Crystal record: MgCo2F6 (P-31m)

This crystal was built from MgZn2F6 (P-31m; itself a constructed crystal) by replacing Zn by Co.

Method
Structure relaxed by PBEsol in the program GPAW. Also run on that structure: mTASK (VASP). Relaxed separately: the machine-learned potential CHGNet 0.3.0 and r2SCAN (VASP).

Computing times, on virtual CPUs of a shared Intel Xeon server
Method | k-points | One run
PBEsol (GPAW) | 7×7×7 | 3.4 min on 2 CPUs
r2SCAN (VASP) | 7×7×7 | not given
mTASK (VASP) | 7×7×7 | not given
HSE06 (VASP) | 4×4×4 | not given
CHGNet 0.3.0 | n/a | under 1 s on 1 CPU
PBEsol+DMFT (w2dynamics) | 10×10×10 | not given
One run is the wall time to compute the 9-atom cell from scratch, at fixed geometry with those k-points, plus any analysis of its bands, orbitals and charges, which differs between methods. DMFT's k-points and times are for primitive cells, which can have fewer atoms, and one run covers its bands and all the iterations of its loop.

mTASK is a more strongly nonlocal form of the meta-GGA TASK, made for the gaps of low-dimensional materials. Bulk MgCo2F6 was computed with parallel spins. At its relaxed geometry under PBEsol, one antiparallel start ends about 130 meV per magnetic atom higher, and no other order was tried.

Properties
Property | PBEsol | CHGNet 0.3.0 | r2SCAN | mTASK
Band gap (eV) | 0.00 | n/a | 1.72 | 2.57
Formation energy (eV/atom) | −2.222 | n/a | −2.775 | n/a
Spin moment per atom (μB) | 0.67 | n/a | 0.67 | 0.67
Volume per atom (Å³) | 10.97 | 11.70 | 11.04 | n/a
Bulk modulus (GPa) | n/a | 60 | n/a | n/a

It has no band gap in PBEsol. Dynamical mean-field theory (PBEsol+DMFT in w2dynamics; U = 8.1 eV and J = 0.88 eV on Co d; a static U of 12 eV on F p) describes the paramagnet at 600 K. Such results depend on U and J, and a gap is typically 0.6 eV off. The paramagnet is an insulator, whose states are 96% Co d just below the gap and 99% just above. It has a gap of about 6.0 eV and unscreened d moments of up to 2.9 μB.

Stability
At 0 K, PBEsol finds a vibration that is very soft or unstable.

Structure
The crystal is trigonal, P-31m (No. 162), with a = 4.933 Å, c = 4.686 Å. Its sites are F 6k (0, 0.3284, 0.251); Mg 1a (0, 0, 0); Co 2d (1/3, 2/3, 1/2). Mg has 6 F at 2.00 Å; Co has 6 F at 2.02 Å.